Relaxed structures: VZn3Ga3

One point defect at a time was put into VZn3Ga3: V vacancy; Zn-on-V antisite. The perfect cell has 28 atoms. Its lattice was held, and the atoms relaxed.

A neutral V vacancy in VZn3Ga3 (R-3m), 28-atom cell, relaxed in r2SCAN:
{"group": "R-3m", "cell": {"a": 10.568, "c": 13.498}, "sites": [["Ga", "18f", 0, 0.2444, 0], ["Ga", "18h", 0.0855, 0.1709, 0.6704], ["V", "9e", 0, 0.5, 0], ["Zn", "18g", 0, 0.2527, 0.5], ["Zn", "18h", 0.0822, 0.1644, 0.1637]]}

A neutral V vacancy in VZn3Ga3 (R-3m), 28-atom cell, relaxed in PBEsol:
{"group": "R-3m", "cell": {"a": 10.53, "c": 13.42}, "sites": [["Ga", "18f", 0, 0.2445, 0], ["Ga", "18h", 0.0853, 0.1707, 0.6702], ["V", "9e", 0, 0.5, 0], ["Zn", "18g", 0, 0.2525, 0.5], ["Zn", "18h", 0.0824, 0.1647, 0.1638]]}

A neutral V vacancy in VZn3Ga3 (R-3m), 28-atom cell, relaxed in r2SCAN+SOC:
{"group": "R-3m", "cell": {"a": 10.566, "c": 13.499}, "sites": [["Ga", "18f", 0, 0.2443, 0], ["Ga", "18h", 0.0855, 0.171, 0.6704], ["V", "9e", 0, 0.5, 0], ["Zn", "18g", 0, 0.2527, 0.5], ["Zn", "18h", 0.0822, 0.1644, 0.1637]]}

A neutral Zn-on-V antisite in VZn3Ga3 (R-3m), 28-atom cell, relaxed in r2SCAN:
{"group": "R-3m", "cell": {"a": 10.568, "c": 13.498}, "sites": [["Ga", "18f", 0, 0.2522, 0], ["Ga", "18h", 0.0842, 0.1683, 0.6702], ["V", "9e", 0, 0.5, 0], ["Zn", "3a", 0, 0, 0], ["Zn", "18g", 0, 0.2524, 0.5], ["Zn", "18h", 0.0837, 0.1673, 0.1656]]}

A neutral Zn-on-V antisite in VZn3Ga3 (R-3m), 28-atom cell, relaxed in PBEsol:
{"group": "R-3m", "cell": {"a": 10.53, "c": 13.42}, "sites": [["Ga", "18f", 0, 0.2523, 0], ["Ga", "18h", 0.0841, 0.1681, 0.6699], ["V", "9e", 0, 0.5, 0], ["Zn", "3a", 0, 0, 0], ["Zn", "18g", 0, 0.2521, 0.5], ["Zn", "18h", 0.0837, 0.1675, 0.1657]]}

A neutral Zn-on-V antisite in VZn3Ga3 (R-3m), 28-atom cell, relaxed in r2SCAN+SOC:
{"group": "R-3m", "cell": {"a": 10.566, "c": 13.499}, "sites": [["Ga", "18f", 0, 0.2522, 0], ["Ga", "18h", 0.0842, 0.1684, 0.6702], ["V", "9e", 0, 0.5, 0], ["Zn", "3a", 0, 0, 0], ["Zn", "18g", 0, 0.2523, 0.5], ["Zn", "18h", 0.0837, 0.1673, 0.1656]]}
